Relaxed point defects in Sr3Fe2O6 (I4/mmm)

Each is one defect in a periodic cell, named by the atoms that it adds and removes. Nearby atoms may have rearranged, and its site needn't be the most stable one. Unless it was free, the lattice is the bulk crystal's, which may come from another functional.

One interstitial O atom (Fe8O25Sr12, net moment 1 μB), relaxed in r2SCAN with the lattice free:
45
Lattice="1.931 1.9425 -10.0522 5.7919 -1.9416 10.0522 1.93 -5.8259 -10.0522" pbc="T T T"
Fe 3.861 -3.885 -17.995
O 3.861 -3.884 -16.12
Sr 3.871 -3.895 -13.678
O 5.797 -3.797 -11.876
O 3.907 -1.943 -11.743
Sr 3.918 -3.943 -10.056
Sr 7.664 -3.942 -10.054
O 5.788 -5.828 -9.928
O 1.93 -3.904 -8.381
O 3.88 -1.942 -8.382
O 1.928 0.019 -8.385
O 3.877 -5.828 -8.178
O 7.702 -5.824 -8.176
O 5.791 -3.766 -8.217
Fe 5.789 -5.827 -8.139
Fe 1.93 -1.941 -8.027
Fe 5.789 -1.941 -7.971
Sr 3.87 -3.883 -6.427
Sr 7.709 -3.885 -6.412
Sr 3.872 0.001 -6.399
O 5.788 -5.827 -6.261
O 1.932 -1.942 -6.14
O 5.789 -1.941 -6.079
O 3.879 -3.895 -3.979
O 7.704 -3.895 -3.932
O 3.875 0.01 -3.915
Sr 5.774 -5.842 -3.664
Sr 1.943 -1.928 -3.644
Sr 5.78 -1.93 -3.628
Fe 3.864 -3.886 -2.076
Fe 7.717 -3.886 -2.043
Fe 3.863 0.003 -1.965
O 3.859 -2.029 -1.831
O 1.892 -0.001 -1.794
O 5.83 0.003 -1.782
O 7.72 -5.804 -1.675
O 5.745 -3.884 -1.675
O 7.723 -1.963 -1.686
Sr 1.986 -1.884 -0.004
Sr 5.733 -1.882 -0.003
O 5.77 -3.884 1.677
O 3.858 -2.061 1.833
Sr 5.78 -1.943 3.623
O 5.775 -1.928 6.069
Fe 5.789 -1.938 7.958
